Relaxed structures from a DFT study of SiMe2(NMe2)2 adsorbed on 4H-SiC(0001), with one OH on each top Si atom

They can include metastable forms and reference structures, such as a clean host or a free molecule. Learned potentials proposed many of the starting structures, and made any amorphous part.

A slab (C54H42N2O12Si49), relaxed in r2SCAN+rVV10 with the first 36 atoms held:
159
Lattice="10.6518 0 0 -5.3259 9.2248 0 0 0 32" pbc="T T F"
H 0 0 5
H 5.326 0 5
H 2.663 1.538 5
H 7.989 1.538 5
H 0 3.075 5
H 5.326 3.075 5
H -2.663 4.613 5
H 2.663 4.613 5
H 0 6.15 5
H 5.326 6.15 5
H -2.663 7.688 5
H 2.663 7.688 5
C 0 0 6.098
C 5.326 0 6.098
C 2.663 1.537 6.098
C 7.989 1.537 6.098
C 0 3.075 6.098
C 5.326 3.075 6.098
C -2.663 4.612 6.098
C 2.663 4.612 6.098
C 0 6.15 6.098
C 5.326 6.15 6.098
C -2.663 7.687 6.098
C 2.663 7.687 6.098
Si 3.551 0 6.729
Si 8.877 0 6.729
Si 0.888 1.537 6.729
Si 6.213 1.537 6.729
Si -1.775 3.075 6.729
Si 3.551 3.075 6.729
Si 0.888 4.612 6.729
Si 6.213 4.612 6.729
Si -1.775 6.15 6.729
Si 3.551 6.15 6.729
Si -4.438 7.687 6.729
Si 0.888 7.687 6.729
C 3.551 0.001 8.617
C 8.877 0.001 8.616
C 0.887 1.537 8.617
C 6.214 1.535 8.617
C -1.775 3.076 8.617
C 3.551 3.076 8.616
C 0.887 4.611 8.617
C 6.215 4.611 8.617
C -1.775 6.151 8.617
C 3.551 6.151 8.616
C -4.438 7.687 8.617
C 0.888 7.685 8.617
Si 2.663 1.539 9.245
Si 7.989 1.538 9.246
Si -0.001 3.075 9.248
Si 5.326 3.073 9.244
Si -2.662 4.614 9.248
Si 2.663 4.614 9.245
Si -0.001 6.148 9.248
Si 5.327 6.148 9.245
Si -2.662 7.689 9.247
Si 2.663 7.689 9.245
Si -5.326 9.224 9.246
Si 0 9.222 9.247
C 2.662 1.542 11.128
C 7.99 1.541 11.129
C -0.001 3.073 11.133
C 5.326 3.07 11.125
C -2.661 4.617 11.133
C 2.663 4.616 11.127
C 0 6.145 11.132
C 5.326 6.146 11.127
C -2.662 7.692 11.131
C 2.663 7.692 11.127
C -0.001 9.219 11.131
C 5.326 9.222 11.129
Si 1.776 0.007 11.763
Si 7.101 0.005 11.762
Si 4.438 1.532 11.761
Si 9.764 1.532 11.765
Si 1.775 3.082 11.764
Si 7.101 3.08 11.761
Si -0.887 4.609 11.776
Si 4.439 4.606 11.759
Si -3.551 6.157 11.764
Si 1.776 6.155 11.763
Si -0.887 7.678 11.77
Si 4.438 7.682 11.761
C 7.106 3.088 13.649
C 4.446 4.595 13.649
C 1.782 6.165 13.648
C 1.781 0.018 13.655
C 7.105 0.014 13.654
C 4.442 1.523 13.651
C 9.77 1.522 13.659
C 1.781 3.093 13.655
C -0.883 4.6 13.677
C -3.546 6.169 13.655
C -0.882 7.669 13.667
C 4.444 7.672 13.652
Si 2.675 1.559 14.261
Si 7.999 1.555 14.26
Si 0.014 3.057 14.273
Si 5.339 3.056 14.259
Si -2.658 4.63 14.267
Si 2.678 4.633 14.258
Si 0.018 6.133 14.294
Si 5.336 6.132 14.258
Si -2.652 7.707 14.266
Si 2.676 7.703 14.259
Si -5.314 9.206 14.263
Si 0.011 9.21 14.26
O 2.774 1.638 15.913
O 8.091 1.621 15.909
O 0.134 2.966 15.922
O 5.432 2.983 15.91
O -2.62 4.69 15.91
O 2.777 4.712 15.908
O 0.246 6.099 15.914
O 5.423 6.055 15.909
O -2.565 7.804 15.918
O 2.793 7.789 15.91
O -5.211 9.125 15.914
O 0.1 9.161 15.912
H 1.978 2.029 16.307
H 7.283 1.972 16.315
H -0.655 2.59 16.34
H 4.629 2.61 16.309
H 7.209 5.039 16.288
H 1.978 5.12 16.285
H 4.621 5.681 16.308
H 1.988 8.145 16.316
H -3.365 8.204 16.298
H 4.645 8.742 16.316
H -0.718 8.826 16.314
H -0.412 5.933 16.628
H 8.545 3.364 17.757
H -3.36 6.397 17.948
H 0.243 7.864 18.12
H 1.556 5.96 18.25
H 0.853 4.362 18.526
N -0.517 5.964 18.59
H -1.466 7.846 18.572
C -1.835 3.35 18.813
C 0.813 5.408 18.835
C -0.491 7.412 18.794
H -0.876 2.838 18.91
H 6.408 5.303 19.017
C -3.403 6 18.964
H 8.068 2.763 19.35
Si -1.827 5.11 19.413
H -3.635 6.831 19.633
H -0.207 7.692 19.821
H 1.113 5.477 19.892
N -1.652 5.089 21.134
H -0.942 3.117 21.258
H -2.263 7.086 21.375
C -1.03 4.011 21.873
C -1.796 6.281 21.943
H -0.023 4.279 22.228
H -0.827 6.651 22.31
H -1.627 3.752 22.757
H -2.424 6.085 22.822

A slab (C54H42N2O12Si49), relaxed in r2SCAN+rVV10 with the first 36 atoms held:
159
Lattice="10.6518 0 0 -5.3259 9.2248 0 0 0 32" pbc="T T F"
H 0 0 5
H 5.326 0 5
H 2.663 1.538 5
H 7.989 1.538 5
H 0 3.075 5
H 5.326 3.075 5
H -2.663 4.613 5
H 2.663 4.613 5
H 0 6.15 5
H 5.326 6.15 5
H -2.663 7.688 5
H 2.663 7.688 5
C 0 0 6.098
C 5.326 0 6.098
C 2.663 1.537 6.098
C 7.989 1.537 6.098
C 0 3.075 6.098
C 5.326 3.075 6.098
C -2.663 4.612 6.098
C 2.663 4.612 6.098
C 0 6.15 6.098
C 5.326 6.15 6.098
C -2.663 7.687 6.098
C 2.663 7.687 6.098
Si 3.551 0 6.729
Si 8.877 0 6.729
Si 0.888 1.537 6.729
Si 6.213 1.537 6.729
Si -1.775 3.075 6.729
Si 3.551 3.075 6.729
Si 0.888 4.612 6.729
Si 6.213 4.612 6.729
Si -1.775 6.15 6.729
Si 3.551 6.15 6.729
Si -4.438 7.687 6.729
Si 0.888 7.687 6.729
C 3.551 0.001 8.617
C 8.877 0.001 8.617
C 0.888 1.536 8.617
C 6.213 1.536 8.617
C -1.775 3.076 8.616
C 3.551 3.076 8.617
C 0.888 4.611 8.617
C 6.213 4.611 8.617
C -1.775 6.15 8.617
C 3.551 6.151 8.617
C 0.888 7.686 8.617
C 6.214 7.685 8.617
Si 2.664 1.539 9.247
Si 7.989 1.539 9.246
Si 0 3.073 9.245
Si 5.326 3.073 9.248
Si -2.663 4.613 9.246
Si 2.664 4.614 9.247
Si 0 6.148 9.245
Si 5.326 6.147 9.246
Si -2.663 7.688 9.245
Si 2.663 7.689 9.245
Si 0 9.223 9.247
Si 5.326 9.223 9.245
C 2.664 1.542 11.13
C 7.989 1.542 11.129
C 0 3.07 11.128
C 5.326 3.07 11.132
C -2.663 4.615 11.129
C 2.664 4.617 11.13
C 0 6.145 11.128
C 5.325 6.144 11.13
C -2.663 7.691 11.128
C 2.663 7.692 11.128
C 0 9.221 11.131
C 5.326 9.22 11.127
Si 1.775 0.006 11.762
Si 7.102 0.007 11.764
Si 4.439 1.532 11.77
Si 9.765 1.531 11.762
Si 1.775 3.081 11.764
Si 7.1 3.081 11.768
Si -0.888 4.605 11.763
Si 4.439 4.604 11.768
Si -3.55 6.155 11.762
Si 1.775 6.157 11.763
Si -0.888 7.681 11.763
Si 4.438 7.681 11.763
C 1.78 0.015 13.651
C 7.109 0.018 13.655
C 4.443 1.52 13.666
C 9.771 1.52 13.652
C 1.78 3.092 13.654
C 7.104 3.091 13.66
C -0.883 4.595 13.655
C 4.443 4.594 13.664
C -3.545 6.165 13.652
C 1.779 6.168 13.654
C -0.883 7.67 13.654
C 4.444 7.67 13.654
Si 2.671 1.556 14.267
Si 8.004 1.558 14.262
Si 0.012 3.055 14.264
Si 5.335 3.054 14.286
Si -2.651 4.631 14.265
Si 2.671 4.632 14.261
Si 0.01 6.13 14.262
Si 5.34 6.132 14.262
Si -2.653 7.706 14.258
Si 2.676 7.707 14.264
Si -5.313 9.206 14.263
Si 0.014 9.203 14.263
O 2.754 1.624 15.912
O 8.128 1.634 15.909
O 0.107 2.981 15.914
O 5.476 2.999 15.929
O -2.548 4.715 15.915
O 2.752 4.717 15.91
O 0.109 6.053 15.914
O 5.456 6.071 15.911
O -2.556 7.776 15.907
O 2.78 7.781 15.914
O -5.211 9.133 15.912
O 0.132 9.109 15.909
H 1.962 2.003 16.325
H 7.347 2.014 16.341
H -0.687 2.591 16.315
H 1.952 5.108 16.298
H 7.305 5.093 16.315
H -0.686 5.668 16.316
H 4.658 5.715 16.332
H -3.352 8.154 16.314
H 1.983 8.158 16.321
H -0.651 8.717 16.327
H 4.639 8.771 16.322
H 4.706 2.716 16.452
H 3.543 0.374 17.868
H 6.343 1.009 17.968
H 4.002 4.814 18.019
H 2.074 3.46 18.211
H -1.122 8.037 18.422
H 5.587 4.239 18.552
H 7.056 2.459 18.692
C -1.766 8.889 18.697
C 4.525 4.26 18.804
H -2.785 8.493 18.811
C 6.534 1.525 18.913
N 3.982 2.911 18.888
H 2.132 1.943 19.129
C 2.537 2.952 19.064
H 7.214 0.902 19.501
H 4.401 4.827 19.741
Si 4.917 1.767 19.818
N 3.996 0.317 19.912
H 2.236 3.496 19.975
H -0.704 7.793 20.941
C -1.366 8.665 21.06
H -2.382 8.28 21.218
H 5.743 3.352 21.509
C 5.249 2.378 21.554
H -1.068 9.194 21.964
H 5.909 1.711 22.113
H 4.327 2.502 22.128

A slab (C54H42N2O12Si49), relaxed in r2SCAN+rVV10 with the first 36 atoms held:
159
Lattice="10.6518 0 0 -5.3259 9.2248 0 0 0 32" pbc="T T F"
H 0 0 5
H 5.326 0 5
H 2.663 1.538 5
H 7.989 1.538 5
H 0 3.075 5
H 5.326 3.075 5
H -2.663 4.613 5
H 2.663 4.613 5
H 0 6.15 5
H 5.326 6.15 5
H -2.663 7.688 5
H 2.663 7.688 5
C 0 0 6.098
C 5.326 0 6.098
C 2.663 1.537 6.098
C 7.989 1.537 6.098
C 0 3.075 6.098
C 5.326 3.075 6.098
C -2.663 4.612 6.098
C 2.663 4.612 6.098
C 0 6.15 6.098
C 5.326 6.15 6.098
C -2.663 7.687 6.098
C 2.663 7.687 6.098
Si 3.551 0 6.729
Si 8.877 0 6.729
Si 0.888 1.537 6.729
Si 6.213 1.537 6.729
Si -1.775 3.075 6.729
Si 3.551 3.075 6.729
Si 0.888 4.612 6.729
Si 6.213 4.612 6.729
Si -1.775 6.15 6.729
Si 3.551 6.15 6.729
Si -4.438 7.687 6.729
Si 0.888 7.687 6.729
C 3.552 0.001 8.617
C 8.877 0.001 8.617
C 0.888 1.536 8.616
C 6.214 1.536 8.617
C -1.775 3.075 8.617
C 3.551 3.077 8.617
C 0.888 4.611 8.617
C 6.214 4.611 8.617
C -1.775 6.151 8.617
C 3.551 6.151 8.617
C -4.438 7.686 8.616
C 0.888 7.686 8.617
Si 2.664 1.539 9.245
Si 7.989 1.538 9.247
Si 0 3.073 9.245
Si 5.326 3.074 9.246
Si -2.663 4.613 9.246
Si 2.663 4.615 9.246
Si 0.001 6.148 9.247
Si 5.326 6.149 9.245
Si -2.662 7.689 9.246
Si 2.663 7.689 9.248
Si -5.325 9.223 9.245
Si 0.001 9.223 9.247
C 2.664 1.542 11.127
C 7.989 1.541 11.131
C 0 3.07 11.128
C 5.327 3.071 11.129
C -2.662 4.616 11.129
C 2.662 4.618 11.13
C 0.001 6.145 11.131
C 5.327 6.146 11.128
C -2.662 7.691 11.128
C 2.663 7.692 11.131
C 0.001 9.22 11.131
C 5.327 9.22 11.128
Si 1.776 0.006 11.762
Si 7.102 0.004 11.77
Si 4.439 1.531 11.763
Si 9.765 1.531 11.762
Si 1.775 3.08 11.761
Si 7.102 3.08 11.765
Si -0.887 4.606 11.764
Si 4.438 4.607 11.762
Si -3.55 6.155 11.762
Si 1.776 6.158 11.769
Si -0.887 7.681 11.765
Si 4.439 7.681 11.765
C 1.783 0.016 13.653
C 7.107 0.014 13.666
C 4.444 1.522 13.652
C 9.771 1.52 13.653
C 1.78 3.089 13.652
C 7.107 3.09 13.659
C -0.882 4.594 13.655
C 4.443 4.598 13.653
C -3.545 6.165 13.653
C 1.781 6.169 13.665
C -0.882 7.669 13.656
C 4.444 7.672 13.653
Si 2.677 1.555 14.263
Si 8.004 1.554 14.266
Si 0.013 3.054 14.261
Si 5.336 3.058 14.259
Si -2.651 4.63 14.264
Si 2.674 4.628 14.259
Si 0.011 6.13 14.266
Si 5.339 6.132 14.262
Si -2.652 7.705 14.262
Si 2.678 7.708 14.285
Si -5.311 9.205 14.261
Si 0.009 9.206 14.268
O 2.772 1.631 15.914
O 8.129 1.628 15.913
O 0.112 2.977 15.913
O 5.421 2.993 15.908
O -2.547 4.709 15.915
O 2.767 4.679 15.911
O 0.096 6.041 15.918
O 5.451 6.048 15.912
O -2.555 7.774 15.911
O 2.867 7.755 15.918
O -5.21 9.133 15.91
O 0.085 9.139 15.912
H 1.969 1.998 16.315
H 7.327 1.956 16.348
H -0.683 2.589 16.312
H 4.609 2.64 16.307
H 1.952 5.015 16.316
H 7.308 5.086 16.32
H -0.706 5.647 16.3
H 4.651 5.679 16.319
H -3.348 8.151 16.323
H -0.693 8.719 16.313
H 4.634 8.761 16.302
H 2.153 8.013 16.531
H 5.801 1.367 17.891
H 2.843 6.122 17.985
H -0.755 7.359 18.242
H 4.125 8.061 18.266
H 7.143 2.381 18.448
H -1.214 9.055 18.392
H 1.176 6.034 18.568
C 6.181 1.932 18.744
H 8.723 0.347 18.841
C 2.161 6.463 18.768
N 2.093 7.921 18.765
H 5.49 2.763 18.942
C -0.827 8.194 18.943
C 3.418 8.49 18.984
H 2.526 6.056 19.725
H -1.575 7.937 19.697
Si 0.806 8.6 19.755
N 6.328 1.074 19.899
H 3.819 8.279 19.99
H 7.982 2.078 20.765
C 6.962 1.743 21.012
H 6.39 2.634 21.305
H 0.594 6.793 21.416
C 0.875 7.848 21.468
H 7.024 1.087 21.878
H 1.872 7.894 21.912
H 0.178 8.337 22.15

A slab (C54H42N2O12Si49), relaxed in r2SCAN+rVV10 with the first 36 atoms held:
159
Lattice="10.6518 0 0 -5.3259 9.2248 0 0 0 32" pbc="T T F"
H 0 0 5
H 5.326 0 5
H 2.663 1.538 5
H 7.989 1.538 5
H 0 3.075 5
H 5.326 3.075 5
H -2.663 4.613 5
H 2.663 4.613 5
H 0 6.15 5
H 5.326 6.15 5
H -2.663 7.688 5
H 2.663 7.688 5
C 0 0 6.098
C 5.326 0 6.098
C 2.663 1.537 6.098
C 7.989 1.537 6.098
C 0 3.075 6.098
C 5.326 3.075 6.098
C -2.663 4.612 6.098
C 2.663 4.612 6.098
C 0 6.15 6.098
C 5.326 6.15 6.098
C -2.663 7.687 6.098
C 2.663 7.687 6.098
Si 3.551 0 6.729
Si 8.877 0 6.729
Si 0.888 1.537 6.729
Si 6.213 1.537 6.729
Si -1.775 3.075 6.729
Si 3.551 3.075 6.729
Si 0.888 4.612 6.729
Si 6.213 4.612 6.729
Si -1.775 6.15 6.729
Si 3.551 6.15 6.729
Si -4.438 7.687 6.729
Si 0.888 7.687 6.729
C 3.551 0.001 8.617
C 8.877 0.001 8.616
C 0.888 1.536 8.617
C 6.214 1.536 8.617
C -1.775 3.076 8.617
C 3.551 3.076 8.617
C 0.889 4.611 8.617
C 6.214 4.611 8.617
C -1.775 6.151 8.616
C 3.551 6.151 8.617
C 0.888 7.686 8.617
C 6.214 7.685 8.617
Si 2.664 1.539 9.247
Si 7.989 1.539 9.246
Si 0.001 3.073 9.246
Si 5.326 3.074 9.248
Si -2.663 4.614 9.246
Si 2.664 4.614 9.248
Si 0.001 6.148 9.245
Si 5.326 6.147 9.248
Si -2.663 7.688 9.245
Si 2.664 7.689 9.246
Si 0 9.223 9.247
Si 5.326 9.222 9.245
C 2.664 1.541 11.13
C 7.989 1.542 11.129
C 0.001 3.07 11.128
C 5.326 3.071 11.131
C -2.663 4.616 11.128
C 2.665 4.616 11.132
C 0.001 6.145 11.127
C 5.326 6.144 11.132
C -2.662 7.691 11.127
C 2.664 7.692 11.128
C 0 9.221 11.13
C 5.326 9.219 11.127
Si 1.775 0.005 11.762
Si 7.103 0.006 11.763
Si 4.439 1.533 11.767
Si 9.765 1.53 11.761
Si 1.776 3.08 11.765
Si 7.101 3.081 11.766
Si -0.887 4.606 11.762
Si 4.44 4.604 11.772
Si -3.549 6.155 11.763
Si 1.776 6.157 11.762
Si -0.887 7.68 11.761
Si 4.439 7.68 11.764
C 1.78 0.014 13.651
C 7.109 0.017 13.655
C 4.444 1.522 13.66
C 9.771 1.519 13.651
C 1.781 3.09 13.657
C 7.105 3.092 13.656
C -0.882 4.596 13.653
C 4.445 4.593 13.67
C -3.543 6.166 13.653
C 1.78 6.168 13.652
C -0.882 7.67 13.652
C 4.444 7.67 13.657
Si 2.673 1.553 14.266
Si 8.004 1.559 14.26
Si 5.338 3.05 14.287
Si 0.011 3.055 14.263
Si -2.65 4.631 14.263
Si 2.671 4.632 14.264
Si 0.012 6.131 14.26
Si 5.342 6.131 14.266
Si -2.65 7.707 14.262
Si 2.675 7.707 14.263
Si -5.313 9.206 14.263
Si 0.013 9.206 14.258
O 2.772 1.601 15.909
O 8.111 1.645 15.909
O 0.094 2.98 15.911
O 5.49 2.983 15.929
O -2.55 4.715 15.914
O 2.735 4.728 15.913
O 0.119 6.053 15.911
O 5.475 6.075 15.913
O -2.544 7.783 15.912
O 2.776 7.783 15.913
O -5.212 9.137 15.913
O 0.112 9.126 15.905
H 1.971 1.935 16.341
H 7.326 2.061 16.304
H -0.706 2.597 16.306
H 1.935 5.14 16.282
H 7.306 5.107 16.308
H -0.677 5.678 16.321
H 1.972 8.14 16.322
H -3.34 8.156 16.322
H -0.712 8.805 16.306
H 4.642 8.768 16.323
H 4.691 5.733 16.367
H 4.789 2.563 16.457
H 2.08 3.428 17.911
H 6.505 0.953 17.995
H 3.888 4.779 18.018
H -0.802 8.951 18.349
H 1.188 1.991 18.441
H 6.662 2.618 18.575
H 5.562 4.693 18.564
C 6.207 1.647 18.787
N 4.755 1.76 18.829
C 1.548 2.987 18.753
H 3.06 0.521 18.943
H 0.658 3.601 18.946
C 4.523 4.668 18.899
C 4.142 0.459 19.066
H 4.354 5.528 19.551
H 6.634 1.273 19.733
Si 4.104 3.081 19.78
N 2.399 2.912 19.921
H 4.354 0.057 20.071
H 1.432 1.252 20.823
C 1.734 2.288 21.044
H 0.824 2.841 21.308
H 5.913 3.329 21.43
C 4.852 3.076 21.495
H 2.38 2.271 21.921
H 4.782 2.102 21.984
H 4.38 3.816 22.146
